Relaxed structures from a DFT study of interstitial H in amorphous Ga-Zn oxide (Ga:Zn = 1:2)

They can include metastable forms and reference structures, such as a clean host or a free molecule. Learned potentials proposed many of the starting structures, and made any amorphous part.

A periodic cell (Ga24HO84Zn48, charge +1), relaxed in HSE06:
157
Lattice="12.67 0 0 0 12.67 0 0 0 12.67" pbc="T T T"
O 2.013 2.042 0.005
Ga 0.51 9.058 0.06
O 8.703 9.937 0.078
Zn 3.469 10.602 0.139
O 6.758 11.66 0.134
O 6.732 7.918 0.377
O 11.843 10.288 0.552
Zn 5.826 0.559 0.711
O 4.059 12.313 0.828
Zn 7.152 6.12 0.917
Zn 8.846 3.793 1.043
Zn 10.224 9.259 1.048
Zn 6.905 9.934 1.006
O 11.957 0.946 1.107
Ga 10.102 0.701 1.195
Zn 1.027 5.982 1.289
Ga 10.306 6.218 1.296
O 1.145 7.955 1.432
Zn 4.338 5.665 1.553
O 8.938 2.026 1.671
Zn 12.126 11.751 1.93
O 3.008 10.093 1.963
O 8.744 5.562 2.065
O 2.625 5.29 2.179
O 11.921 5.761 2.181
O 6.143 1.139 2.501
O 5.907 6.175 2.525
O 10.215 12.042 2.476
O 10.364 7.973 2.566
Zn 4.4 11.28 2.567
O 5.96 9.952 2.695
Ga 2.184 8.779 2.811
Ga 7.704 1.846 3.066
Zn 5.63 8.025 3.193
O 0.67 11.449 3.293
Zn 12.108 7.486 3.395
Zn 7.398 5.258 3.486
Zn 12.011 4.46 3.659
O 3.674 8.008 3.672
Zn 4.866 1.602 3.844
Ga 2.715 4.5 3.785
O 7.178 3.397 3.879
Zn 1.954 12.621 3.925
Zn 9.186 8.09 4.019
O 0.781 8.74 4.049
O 3.831 12.506 3.953
O 3.612 2.983 4.134
Ga 9.893 11.992 4.293
O 8.566 0.898 4.366
O 1.04 3.953 4.445
Zn 6.851 10.233 4.396
O 10.483 3.792 4.506
O 7.316 8.197 4.497
Ga 0.096 10.379 4.674
O 10.958 10.36 4.742
O 12.053 6.271 5.02
O 8.533 10.902 4.999
Zn 10.131 2.097 5.183
O 2.943 5.628 5.29
O 8.13 5.643 5.314
O 1.245 0.938 5.401
Ga 3.622 7.397 5.378
O 10.839 0.379 5.511
Zn 2.195 2.528 5.464
Zn 10.077 5.297 5.59
O 5.589 1.173 5.802
Zn 7.487 3.756 5.761
Zn 0.986 5.411 5.811
O 5.342 6.811 5.787
O 5.664 10.704 5.832
Zn 4.403 12.135 5.784
O 9.824 8.067 5.873
Zn 7.563 0.86 6.042
Ga 7.148 7.096 6.039
Ga 9.58 9.888 6.158
O 0.986 10.883 6.211
Zn 11.591 7.479 6.475
Zn 4.653 5.162 6.576
O 8.747 2.552 6.671
O 2.685 8.076 6.75
O 5.95 3.798 6.933
Ga 1.403 12.584 6.897
O 3.163 2.793 7.12
Ga 4.893 2.197 7.168
O 3.207 12.464 7.264
Zn 11.069 12.492 7.291
O 10.656 5.805 7.409
Zn 1.703 9.564 7.397
O 8.019 9.583 7.433
Ga 6.621 10.81 7.36
O 10.554 10.605 7.567
O 7.61 12.38 7.563
O 0.951 5.154 7.758
O 7.471 6.763 7.832
O 0.026 8.385 7.758
Zn 2.199 6.827 8.105
O 0.126 0.199 8.225
O 3.72 5.58 8.165
Ga 9.626 2.669 8.298
O 11.414 3.144 8.306
Ga 11.912 4.893 8.432
Zn 2.568 3.971 8.466
Zn 9.306 6.608 8.475
Ga 11.515 9.433 8.623
O 10.018 0.887 8.76
O 5.661 1.957 8.825
Zn 6.71 3.628 8.816
O 5.517 10.726 8.796
Zn 3.806 11.649 8.902
O 2.355 10.264 9.136
Ga 8.627 9.497 9.16
Ga 8.456 12.653 9.154
O 10.139 8.373 9.292
H 12.071 11.52 9.324
Zn 12.15 1.596 9.413
O 8.553 3.569 9.445
Ga 6.83 6.697 9.598
O 12.005 10.708 9.872
O 5.952 4.957 9.996
Ga 4.105 5.747 10.008
O 5.159 7.357 10.033
O 11.783 5.633 10.11
O 2.474 7.034 10.057
Zn 5.572 9.44 10.138
O 8.907 11.069 10.056
O 7.372 8.662 10.187
O 3.088 4.174 10.308
O 8.56 6.371 10.327
Ga 5.635 1 10.39
Zn 1.324 11.262 10.427
O 4.049 0.057 10.496
Zn 2.772 8.881 10.523
O 7.39 0.432 10.565
Zn 0.866 6.447 10.88
Zn 10.833 7.25 10.888
O 12.332 2.564 11.058
Zn 8.723 4.612 11.097
O 0.296 12.607 11.253
O 12.555 8.04 11.362
Zn 11.799 4.288 11.65
O 4.382 9.302 11.656
Zn 11.369 11.543 11.684
Zn 2.145 3.729 11.845
Zn 5.665 3.963 11.784
Ga 8.261 11.642 11.799
Zn 8.292 8.166 11.859
O 1.808 10.034 11.886
O 5.311 2.028 11.959
Zn 5.085 7.542 12.075
Zn 3.452 0.923 12.159
O 9.817 12.568 12.233
Ga 0.33 1.406 12.334
O 0.858 5.087 12.282
O 4.563 5.659 12.336
O 7.378 4.458 12.572
O 10.204 4.694 12.599
O 10.012 7.489 12.635

A periodic cell (Ga24HO84Zn48, charge -1), relaxed in r2SCAN:
157
Lattice="12.67 0 0 0 12.67 0 0 0 12.67" pbc="T T T"
Ga 0.469 9.059 0.054
O 8.7 9.991 0.07
Zn 3.348 10.649 0.094
O 6.713 11.669 0.084
O 6.714 7.984 0.421
O 11.82 10.265 0.602
Zn 5.788 0.571 0.68
Zn 6.944 6.057 0.802
O 4.011 12.319 0.819
Zn 8.79 3.795 0.955
Zn 6.904 9.967 0.988
O 11.954 0.997 1.142
Zn 10.195 9.274 1.067
Ga 10.115 0.72 1.166
Zn 0.957 6.027 1.162
Ga 10.248 6.218 1.237
O 1.121 7.968 1.484
O 8.909 2.03 1.6
Zn 4.284 5.783 1.727
Zn 12.133 11.765 1.84
O 3.047 10.068 1.94
O 8.66 5.559 1.953
O 2.541 5.29 2.1
O 11.886 5.806 2.085
O 6.183 1.015 2.51
Zn 4.429 11.279 2.522
O 10.203 12.067 2.473
O 5.916 6.221 2.6
O 10.307 7.974 2.586
O 5.999 9.994 2.709
Ga 2.201 8.784 2.822
Ga 7.717 1.85 3.017
Zn 5.668 8.075 3.153
Zn 12.131 7.569 3.291
O 0.624 11.546 3.277
Zn 7.428 5.267 3.439
Ga 2.628 4.444 3.685
Zn 11.976 4.617 3.651
O 3.7 7.987 3.665
Zn 4.87 1.592 3.777
O 7.107 3.392 3.789
O 3.83 12.488 3.913
Zn 1.962 12.668 3.874
O 3.561 2.926 3.977
O 0.791 8.821 4.044
Zn 9.17 7.936 4.08
O 10.457 3.793 4.337
Ga 9.991 12.058 4.3
O 8.631 0.995 4.362
O 0.991 3.923 4.415
Zn 6.922 10.214 4.402
O 7.279 8.211 4.545
Ga 0.106 10.446 4.663
O 10.955 10.42 4.748
O 12.174 6.362 4.889
O 8.51 11.102 5.093
Zn 10.244 2.13 5.179
O 2.945 5.56 5.2
O 8.109 5.646 5.25
O 1.305 0.976 5.381
Ga 3.65 7.308 5.359
Zn 2.246 2.564 5.466
O 10.891 0.414 5.575
O 5.639 1.112 5.685
Zn 7.47 3.627 5.659
Zn 0.993 5.44 5.744
Zn 4.377 12.111 5.737
Zn 7.508 0.353 5.764
Zn 9.893 4.907 5.783
O 5.69 10.726 5.798
O 5.295 6.641 5.875
O 9.812 8.145 5.891
Ga 7.082 7.014 6.031
Ga 9.601 9.96 6.179
O 1.086 10.913 6.163
Zn 11.58 7.455 6.377
Zn 4.503 4.91 6.542
O 9.098 3.084 6.597
O 2.72 8.01 6.74
O 3.407 2.976 6.946
O 6.051 3.74 6.911
Ga 1.468 12.613 6.877
Ga 5.028 2.106 7.115
O 10.655 5.816 7.327
Zn 1.663 9.489 7.328
O 3.29 12.567 7.258
O 8.024 9.655 7.445
Ga 6.556 10.778 7.395
Zn 11.166 12.552 7.421
O 10.567 10.681 7.589
O 7.399 12.445 7.572
O 0.913 5.281 7.653
O 12.64 8.436 7.671
O 7.497 6.827 7.815
Zn 2.185 6.735 8.063
O 0.26 0.29 8.215
O 3.63 5.374 8.209
Ga 9.731 2.732 8.307
O 11.518 3.185 8.29
Ga 11.941 4.956 8.377
Zn 9.346 6.683 8.397
O 9.893 0.916 8.582
Zn 2.703 3.678 8.667
Ga 11.546 9.515 8.659
Zn 6.765 3.651 8.786
O 5.409 10.663 8.775
O 5.613 2.012 8.855
Zn 3.727 11.645 8.912
Ga 8.391 0.036 9.094
O 2.306 10.248 9.057
O 10.136 8.371 9.23
Ga 8.664 9.526 9.163
Zn 0.031 1.902 9.285
H 1.585 2.701 9.265
O 8.577 3.53 9.457
Ga 6.892 6.752 9.593
O 6.053 5.039 9.917
Ga 4.193 5.798 9.925
O 2.498 7.017 10.02
O 5.181 7.4 10.03
O 8.862 11.128 10.02
O 11.786 5.652 10.07
O 11.981 10.391 10.14
O 7.388 8.693 10.197
Zn 5.582 9.464 10.175
Zn 1.086 11.196 10.246
O 8.635 6.391 10.287
Ga 5.617 1.014 10.402
O 4.05 0.037 10.483
Zn 2.742 8.894 10.469
O 7.378 0.476 10.554
O 3.596 4.167 10.639
Zn 0.88 6.409 10.814
Zn 10.786 7.266 10.863
O 12.164 2.493 11.065
Zn 8.696 4.622 11.057
O 0.368 12.496 11.412
Zn 11.314 11.515 11.538
Zn 11.786 4.265 11.593
O 12.516 7.799 11.593
O 4.347 9.36 11.639
Zn 5.512 3.977 11.697
O 1.769 9.975 11.824
Ga 8.25 11.684 11.777
Zn 2.272 3.748 11.893
Zn 8.263 8.198 11.896
O 5.276 1.994 11.986
Zn 3.377 0.887 12.109
Zn 5.027 7.643 12.123
O 0.891 5.019 12.204
O 9.827 12.574 12.212
Ga 0.282 1.395 12.304
O 7.311 4.392 12.472
O 10.186 4.712 12.543
O 1.983 2.046 12.631
O 4.837 5.797 12.587
O 9.953 7.532 12.625

A periodic cell (Ga24HO84Zn48, charge -1), relaxed in HSE06:
157
Lattice="12.67 0 0 0 12.67 0 0 0 12.67" pbc="T T T"
Ga 0.478 9.052 0.072
O 8.707 9.985 0.063
Zn 3.362 10.619 0.1
O 6.732 11.666 0.086
O 6.728 7.974 0.403
O 11.829 10.254 0.617
Zn 5.797 0.562 0.678
Zn 6.952 6.056 0.808
O 4.024 12.3 0.809
Zn 8.796 3.794 0.946
Zn 6.917 9.961 0.986
O 11.951 1.002 1.141
Zn 10.199 9.262 1.06
Ga 10.116 0.725 1.171
Zn 0.962 6.011 1.175
Ga 10.249 6.211 1.227
O 1.129 7.958 1.492
O 8.912 2.033 1.607
Zn 4.292 5.759 1.707
Zn 12.13 11.771 1.848
O 8.665 5.558 1.949
O 3.06 10.043 1.943
O 2.552 5.28 2.11
O 11.881 5.803 2.078
O 6.182 1.038 2.502
Zn 4.422 11.271 2.523
O 10.208 12.082 2.48
O 5.912 6.22 2.591
O 10.3 7.973 2.586
O 6.008 9.986 2.704
Ga 2.2 8.778 2.829
Ga 7.717 1.852 3.018
Zn 5.655 8.071 3.164
Zn 12.123 7.571 3.287
O 0.636 11.545 3.272
Zn 7.428 5.264 3.431
Ga 2.627 4.44 3.691
Zn 11.974 4.619 3.651
O 3.694 7.992 3.686
Zn 4.861 1.582 3.774
O 7.116 3.394 3.787
Zn 1.952 0.024 3.869
O 3.822 12.483 3.908
O 3.553 2.923 3.978
O 0.785 8.831 4.035
Zn 9.17 7.936 4.086
O 10.462 3.801 4.347
Ga 9.994 12.063 4.302
O 8.618 0.994 4.363
O 0.992 3.93 4.417
Zn 6.923 10.202 4.404
O 7.273 8.205 4.548
Ga 0.112 10.454 4.658
O 10.964 10.437 4.754
O 12.168 6.372 4.883
O 8.517 11.099 5.083
Zn 10.221 2.137 5.177
O 2.947 5.557 5.199
O 8.103 5.653 5.245
O 1.311 0.983 5.385
Ga 3.644 7.304 5.37
Zn 2.245 2.574 5.476
O 10.883 0.426 5.567
O 5.635 1.111 5.684
Zn 7.471 3.639 5.656
Zn 0.989 5.451 5.733
Zn 4.369 12.112 5.733
Zn 7.492 0.324 5.754
Zn 9.887 4.912 5.79
O 5.707 10.75 5.794
O 5.289 6.643 5.881
O 9.818 8.165 5.886
Ga 7.072 7.01 6.027
Ga 9.606 9.973 6.178
O 1.087 10.915 6.158
Zn 11.576 7.457 6.38
O 9.095 3.099 6.602
Zn 4.499 4.912 6.551
O 2.715 8.001 6.747
O 6.05 3.739 6.905
Ga 1.462 12.611 6.872
O 3.414 2.957 6.96
Ga 5.041 2.109 7.107
O 10.643 5.826 7.335
Zn 1.657 9.488 7.33
O 3.277 12.549 7.251
O 8.026 9.667 7.446
Ga 6.556 10.78 7.397
Zn 11.156 12.569 7.416
O 0.88 5.328 7.635
O 10.555 10.695 7.59
O 7.397 12.442 7.575
O 12.62 8.466 7.665
O 7.491 6.839 7.807
Zn 2.198 6.717 8.073
O 0.252 0.312 8.195
O 3.633 5.359 8.222
Ga 9.726 2.742 8.308
O 11.506 3.207 8.303
Ga 11.934 4.974 8.377
Zn 9.337 6.706 8.4
O 9.875 0.929 8.574
Zn 2.773 3.631 8.71
Ga 11.532 9.533 8.656
O 5.61 2.014 8.85
Zn 6.761 3.65 8.784
O 5.396 10.647 8.755
Zn 3.722 11.638 8.907
Ga 8.385 0.04 9.093
O 2.301 10.243 9.065
O 10.131 8.385 9.237
Ga 8.659 9.535 9.16
Zn 0.024 1.916 9.277
H 1.574 2.729 9.293
O 8.572 3.531 9.456
Ga 6.887 6.749 9.58
O 6.051 5.039 9.913
Ga 4.194 5.792 9.933
O 2.506 7.004 10.03
O 5.185 7.391 10.023
O 8.851 11.134 10.018
O 11.791 5.656 10.073
O 11.965 10.396 10.14
O 7.387 8.697 10.184
Zn 5.585 9.459 10.16
O 8.617 6.4 10.282
Zn 1.077 11.164 10.276
Ga 5.614 1.017 10.396
O 4.048 0.051 10.466
O 7.37 0.473 10.548
Zn 2.744 8.887 10.469
O 3.598 4.157 10.641
Zn 0.884 6.405 10.827
Zn 10.812 7.281 10.863
O 12.173 2.484 11.074
Zn 8.69 4.632 11.051
O 0.375 12.483 11.436
Zn 11.792 4.26 11.591
O 12.534 7.804 11.601
O 4.351 9.347 11.625
Zn 11.322 11.515 11.557
Zn 5.521 3.974 11.7
O 1.773 9.958 11.836
Ga 8.258 11.682 11.776
Zn 2.263 3.734 11.89
Zn 8.271 8.198 11.88
O 5.281 1.988 11.981
Zn 3.39 0.878 12.115
Zn 5.053 7.636 12.104
O 0.897 5.014 12.209
O 9.825 12.571 12.224
Ga 0.286 1.386 12.308
O 7.316 4.394 12.472
O 10.187 4.708 12.537
O 1.986 2.032 12.63
O 4.828 5.79 12.571
O 9.96 7.523 12.618

A periodic cell (Ga24HO84Zn48, charge -1), relaxed in r2SCAN:
157
Lattice="12.67 0 0 0 12.67 0 0 0 12.67" pbc="T T T"
O 2.012 1.958 0.032
O 10.21 4.723 0.003
Zn 3.39 10.7 0.047
Ga 0.541 9.124 0.05
O 6.787 11.746 0.114
O 6.716 7.984 0.39
O 11.841 10.335 0.519
Zn 5.817 0.609 0.711
O 4.069 12.346 0.816
Zn 7.184 6.188 0.913
Zn 6.909 10.005 0.929
Zn 10.219 9.323 0.973
Ga 10.062 0.714 1.141
O 11.911 1.005 1.103
Zn 8.875 3.865 1.189
Zn 1.044 6.012 1.309
Ga 10.345 6.297 1.316
Zn 4.291 5.692 1.528
O 1.148 7.997 1.466
O 8.892 2.038 1.653
Zn 12.089 11.776 1.824
O 2.922 10.18 1.889
O 8.76 5.676 2.12
O 2.621 5.324 2.24
O 11.946 5.854 2.213
O 10.14 12.056 2.443
O 6.112 1.099 2.547
O 5.89 6.212 2.471
O 10.381 8.073 2.53
Zn 4.355 11.307 2.517
O 5.942 10.03 2.61
Ga 2.202 8.844 2.799
Zn 5.66 8.097 2.988
Ga 7.665 1.873 3.06
Zn 12.156 7.638 3.335
O 0.531 11.712 3.301
Zn 7.35 5.37 3.524
O 3.737 8.079 3.595
Zn 4.748 1.56 3.811
O 7.169 3.467 3.805
Ga 2.841 4.437 3.81
Zn 1.904 0.177 3.887
O 3.228 2.666 3.894
Zn 12.078 4.736 3.879
Zn 9.133 8.037 3.903
O 3.752 12.449 3.943
O 0.783 8.937 4.013
Zn 6.821 10.216 4.329
Ga 9.882 12.052 4.264
O 8.522 0.985 4.419
O 10.562 3.804 4.45
O 7.272 8.237 4.362
Ga 0.017 10.546 4.612
O 1.185 4.323 4.724
O 10.864 10.375 4.734
O 3.88 5.371 5.001
O 12.088 6.489 4.966
O 8.426 11.084 5.038
Zn 10.178 2.121 5.197
Ga 3.834 7.212 5.192
O 8.032 5.687 5.33
O 10.826 0.383 5.511
O 1.2 1 5.456
Zn 2.057 2.653 5.575
O 5.523 1.219 5.734
Zn 7.425 3.63 5.693
O 5.717 10.926 5.733
Zn 7.298 0.26 5.751
Zn 9.811 4.905 5.831
Zn 4.263 12.178 5.788
Zn 1.053 5.9 5.917
O 9.49 8.103 5.854
Ga 7.322 7.285 6.11
Ga 9.467 9.956 6.134
O 5.427 7.232 6.161
O 2.285 7.436 6.206
O 0.994 10.877 6.151
Zn 11.257 7.431 6.415
O 9.069 3.096 6.641
Zn 4.977 5.348 6.707
Zn 1.47 9.158 6.824
Ga 1.405 12.573 6.912
O 6.045 3.796 6.984
O 3.196 2.835 7.116
Ga 4.918 2.227 7.175
O 3.2 12.483 7.32
Zn 11.067 12.523 7.339
O 10.639 5.751 7.429
O 7.839 9.559 7.393
Ga 6.383 10.74 7.421
O 12.457 8.431 7.534
O 10.386 10.655 7.583
O 7.341 12.349 7.598
O 1.027 5.261 7.82
O 7.559 6.7 7.899
O 0.107 0.295 8.143
O 3.863 5.615 8.231
Zn 2.518 6.989 8.185
H 3.618 9.386 8.202
Ga 9.733 2.785 8.342
O 11.536 3.158 8.45
Zn 2.595 4.07 8.419
O 2.733 9.014 8.412
Ga 12.004 4.931 8.462
O 9.888 0.949 8.596
Zn 9.36 6.522 8.635
Ga 11.503 9.545 8.61
O 5.059 10.491 8.636
O 5.712 2.011 8.83
Zn 6.799 3.655 8.852
Ga 8.387 0.022 9.052
Ga 8.609 9.512 9.091
Zn 3.404 11.722 9.121
O 10.106 8.376 9.246
Zn 12.349 1.571 9.509
O 8.633 3.653 9.515
Ga 6.819 6.702 9.617
O 12.093 10.436 10.022
O 8.864 11.113 9.969
O 5.993 4.939 10.056
O 11.751 5.693 10.131
O 5.169 7.354 10.08
Zn 5.508 9.437 10.131
Zn 1.176 11.373 10.111
Ga 4.111 5.707 10.156
O 2.539 6.969 10.219
O 7.329 8.745 10.154
O 3.089 4.107 10.296
Ga 5.709 1.093 10.413
O 7.455 0.516 10.549
O 8.51 6.431 10.459
Zn 2.683 8.93 10.484
O 4.216 0.069 10.554
Zn 0.905 6.381 10.922
Zn 10.891 7.397 10.882
O 0.096 0.095 11.06
O 12.569 2.735 11.082
Zn 8.754 4.653 11.193
Zn 11.295 11.485 11.427
O 12.608 7.915 11.529
Zn 1.983 3.6 11.715
Zn 11.784 4.357 11.695
O 4.331 9.336 11.66
Ga 8.263 11.696 11.726
Zn 5.719 3.987 11.841
Zn 8.277 8.167 11.806
O 1.758 10.12 11.765
O 5.369 2.087 12.005
Zn 3.452 0.922 12.105
Zn 5.047 7.6 12.104
O 9.837 12.573 12.177
Ga 0.302 1.394 12.332
O 0.874 5.054 12.347
O 4.577 5.689 12.315
O 10.003 7.534 12.624
O 7.409 4.491 12.663
O 8.691 9.968 12.653

A periodic cell (Ga24HO84Zn48, charge -1), relaxed in HSE06:
157
Lattice="12.67 0 0 0 12.67 0 0 0 12.67" pbc="T T T"
O 2.012 1.958 0.025
O 8.69 9.983 0.011
Zn 3.403 10.687 0.024
Ga 0.526 9.116 0.059
O 6.794 11.752 0.133
O 6.706 7.986 0.388
O 11.847 10.335 0.563
Zn 5.804 0.605 0.72
O 4.059 12.334 0.825
Zn 7.16 6.185 0.914
Zn 10.217 9.321 0.99
Zn 6.91 10.013 0.95
O 11.917 1.032 1.103
Zn 8.868 3.86 1.145
Ga 10.075 0.734 1.159
Zn 1.02 6 1.304
Ga 10.321 6.299 1.311
O 1.119 7.985 1.484
Zn 4.279 5.684 1.555
O 8.893 2.046 1.668
O 3.038 10.068 1.85
Zn 12.116 11.808 1.852
O 8.745 5.665 2.104
O 2.597 5.223 2.191
O 11.919 5.855 2.195
O 6.096 1.133 2.541
O 5.885 6.209 2.483
O 10.356 8.068 2.546
Zn 4.343 11.292 2.527
O 10.181 12.097 2.466
O 5.975 10.011 2.648
Ga 2.209 8.825 2.779
Zn 5.652 8.093 3.012
Ga 7.658 1.867 3.065
Zn 12.157 7.677 3.323
O 0.645 11.775 3.269
Zn 7.36 5.331 3.504
O 3.712 7.988 3.558
Ga 2.743 4.311 3.746
Zn 4.729 1.531 3.825
O 3.098 2.528 3.846
O 7.148 3.449 3.817
Zn 1.937 0.373 3.857
Zn 12.023 4.756 3.863
Zn 9.149 8.012 3.969
O 0.806 8.983 3.987
O 3.75 12.413 3.957
Ga 9.928 12.064 4.283
O 8.493 0.971 4.425
O 7.268 8.214 4.433
Zn 6.88 10.201 4.35
O 10.517 3.832 4.455
Ga 0.12 10.625 4.59
O 1.122 4.266 4.702
O 10.974 10.458 4.75
O 3.772 5.258 4.945
O 12.13 6.503 4.937
O 8.505 11.045 5.018
Ga 3.759 7.1 5.132
Zn 10.128 2.148 5.196
O 8.012 5.669 5.323
O 10.816 0.437 5.522
O 1.188 0.998 5.501
Zn 1.984 2.67 5.646
Zn 7.259 0.233 5.741
O 5.499 1.239 5.729
Zn 7.396 3.604 5.704
O 5.826 11.028 5.733
O 9.625 8.149 5.849
Zn 4.27 12.163 5.789
Zn 9.788 4.91 5.861
Zn 1.046 5.839 5.914
O 5.334 7.098 6.099
Ga 7.188 7.186 6.081
Ga 9.553 9.973 6.142
O 1.094 10.888 6.141
O 2.264 7.391 6.188
Zn 11.348 7.446 6.412
O 9.048 3.111 6.66
Zn 4.836 5.207 6.656
Zn 1.496 9.157 6.822
Ga 1.45 12.573 6.942
O 6.015 3.756 6.988
O 3.196 2.892 7.113
Ga 4.878 2.179 7.198
O 3.256 12.57 7.332
Zn 11.097 12.557 7.333
O 10.645 5.775 7.419
O 7.905 9.624 7.416
Ga 6.446 10.777 7.435
O 12.502 8.448 7.575
O 10.455 10.682 7.588
O 7.366 12.397 7.618
O 0.995 5.199 7.802
O 7.53 6.755 7.87
O 0.134 0.312 8.148
O 3.848 5.599 8.235
Zn 2.581 7.019 8.163
H 3.678 9.412 8.169
Ga 9.708 2.781 8.356
O 2.804 9.012 8.358
O 11.499 3.168 8.473
Zn 2.561 4.077 8.461
Ga 11.978 4.929 8.462
O 9.904 0.955 8.618
Zn 9.35 6.611 8.567
Ga 11.527 9.56 8.629
O 5.088 10.484 8.591
O 5.668 1.997 8.849
Zn 6.757 3.635 8.854
Ga 8.409 0.032 9.077
Ga 8.627 9.533 9.112
Zn 3.406 11.728 9.127
O 10.119 8.399 9.25
Zn 12.328 1.569 9.52
O 8.586 3.603 9.527
Ga 6.82 6.688 9.601
O 8.872 11.126 9.995
O 5.982 4.943 10.05
O 11.754 5.704 10.121
O 5.182 7.348 10.064
Zn 5.52 9.432 10.092
O 12.089 10.427 10.063
Zn 1.17 11.373 10.108
Ga 4.107 5.719 10.152
O 2.538 6.995 10.195
O 7.343 8.753 10.155
O 3.089 4.126 10.322
Ga 5.713 1.084 10.431
O 8.518 6.428 10.4
Zn 2.683 8.973 10.448
O 4.235 0.055 10.575
O 7.458 0.514 10.562
Zn 0.904 6.411 10.905
Zn 10.871 7.383 10.888
O 0.088 0.103 11.072
O 12.566 2.741 11.088
Zn 8.733 4.664 11.164
Zn 11.308 11.49 11.465
O 12.575 7.896 11.568
O 4.339 9.345 11.609
Zn 1.979 3.616 11.74
Zn 11.787 4.372 11.682
Zn 5.702 3.997 11.842
Zn 8.259 8.197 11.816
O 1.752 10.091 11.794
Ga 8.268 11.709 11.752
O 5.367 2.089 12.009
Zn 3.459 0.919 12.115
Zn 5.046 7.617 12.084
O 9.837 12.581 12.208
Ga 0.303 1.406 12.329
O 0.869 5.077 12.325
O 4.578 5.71 12.337
O 7.399 4.5 12.644
O 10.198 4.73 12.647
O 9.968 7.536 12.627

A periodic cell (Ga24HO84Zn48, charge -1), relaxed in r2SCAN:
157
Lattice="12.67 0 0 0 12.67 0 0 0 12.67" pbc="T T T"
O 10.056 7.48 0.023
O 4.959 5.863 0.081
O 8.735 9.937 0.094
Zn 3.376 10.672 0.065
O 6.691 11.59 0.182
O 6.76 7.956 0.431
O 11.811 10.153 0.559
Zn 5.77 0.538 0.699
Zn 6.918 6.01 0.872
O 3.976 12.318 0.866
O 11.947 0.803 0.993
Zn 8.755 3.72 0.981
Zn 6.931 9.867 1.035
Ga 10.102 0.628 1.136
Zn 0.988 5.942 1.218
Zn 10.123 9.185 1.174
Ga 10.251 6.1 1.256
O 1.203 7.924 1.317
O 9 1.991 1.692
Zn 4.296 5.845 1.827
O 3.172 9.916 1.87
Zn 12.177 11.766 1.858
O 8.663 5.501 2.008
O 11.885 5.742 2.187
O 2.547 5.475 2.288
O 6.2 1.095 2.486
Zn 4.49 11.181 2.509
O 10.245 11.968 2.46
O 5.961 6.181 2.732
O 10.313 7.969 2.675
Ga 2.246 8.672 2.744
O 6.051 9.928 2.764
Ga 7.761 1.807 3.072
O 0.758 11.282 3.134
Zn 5.71 8.029 3.275
Zn 12.052 7.427 3.434
Zn 7.475 5.218 3.53
Zn 11.967 4.431 3.645
O 3.728 7.974 3.721
Zn 2.064 12.466 3.729
Zn 4.902 1.59 3.791
Ga 2.685 4.493 3.779
O 7.242 3.343 3.928
O 3.929 12.435 3.879
O 3.6 2.951 3.965
O 0.825 8.614 3.973
Zn 9.202 8.021 4.172
Ga 9.975 11.948 4.307
O 8.63 0.837 4.362
O 1.01 3.92 4.425
Zn 6.961 10.208 4.443
O 10.49 3.745 4.572
O 7.33 8.164 4.633
Ga 0.183 10.274 4.586
O 11.058 10.337 4.779
O 11.971 6.276 5.066
O 8.628 10.867 5.065
O 1.351 0.843 5.168
Zn 10.188 2.046 5.26
Zn 2.235 2.456 5.345
O 2.935 5.585 5.307
O 8.186 5.591 5.382
Ga 3.646 7.348 5.432
O 10.881 0.327 5.579
O 5.622 1.153 5.729
Zn 10.147 5.25 5.706
Zn 4.478 12.095 5.72
Zn 7.565 3.692 5.814
Zn 0.94 5.419 5.753
O 5.663 10.608 5.802
Zn 7.593 0.809 6
O 5.322 6.71 5.954
O 9.886 8.047 5.999
O 1.223 10.791 6.019
Ga 7.137 7.004 6.121
Ga 9.676 9.869 6.256
Zn 4.553 4.996 6.606
O 8.775 2.421 6.74
Zn 11.619 7.399 6.687
Ga 1.531 12.513 6.692
O 2.688 8.036 6.796
O 3.263 2.916 6.919
O 5.997 3.745 6.941
Ga 4.919 2.134 7.132
O 3.317 12.536 7.199
Zn 1.642 9.523 7.405
Ga 6.555 10.718 7.371
Zn 11.194 12.433 7.375
O 10.73 5.679 7.53
O 8.036 9.605 7.482
O 7.429 12.365 7.534
O 0.871 5.296 7.65
O 10.622 10.592 7.673
O 7.563 6.789 7.898
O 0.009 8.449 7.899
O 0.317 0.201 8
Zn 2.131 6.785 8.132
O 3.602 5.404 8.232
O 11.434 2.962 8.287
Ga 9.669 2.519 8.392
Zn 2.409 3.853 8.38
Zn 9.39 6.533 8.544
Ga 12.048 4.679 8.582
O 5.575 1.95 8.844
Zn 6.713 3.586 8.84
O 5.388 10.648 8.759
O 9.927 0.692 8.891
Ga 11.561 9.508 8.906
Zn 3.686 11.641 8.896
O 2.156 10.368 9.116
Ga 8.238 12.598 9.126
Zn 0.188 1.742 9.176
Ga 8.644 9.438 9.202
O 10.142 8.329 9.338
O 8.558 3.456 9.476
O 1.101 3.368 9.617
Ga 6.886 6.718 9.649
O 6.076 5.022 9.923
Ga 4.183 5.759 9.953
O 2.454 7.054 10.058
O 5.165 7.361 10.068
Zn 5.516 9.395 10.125
O 8.812 11.062 10.061
O 11.733 5.466 10.221
O 7.355 8.653 10.242
O 11.784 10.659 10.282
Zn 0.922 11.422 10.33
Ga 5.497 0.987 10.417
O 8.622 6.359 10.415
Zn 2.61 8.97 10.45
O 3.934 0.009 10.502
O 7.232 0.364 10.568
Zn 10.848 12.378 10.553
O 0.003 0.504 10.752
O 3.711 4.256 10.875
Zn 0.851 6.337 10.852
Zn 10.811 7.108 10.922
Zn 8.663 4.542 11.097
O 12.565 7.975 11.272
Zn 2.027 3.625 11.44
O 4.247 9.332 11.592
Zn 5.444 3.961 11.806
Zn 11.819 4.001 11.787
O 1.669 10.226 11.828
Ga 8.191 11.6 11.828
Zn 8.314 8.106 11.911
O 5.221 1.929 12.021
O 9.684 12.661 12.13
Zn 3.307 0.909 12.176
Ga 0 1.763 12.209
Zn 5.019 7.671 12.159
O 0.868 5.024 12.256
H 11.533 10.494 12.35
O 1.833 2.002 12.471
O 7.282 4.31 12.515
O 10.16 4.662 12.594
Ga 0.561 8.985 12.612
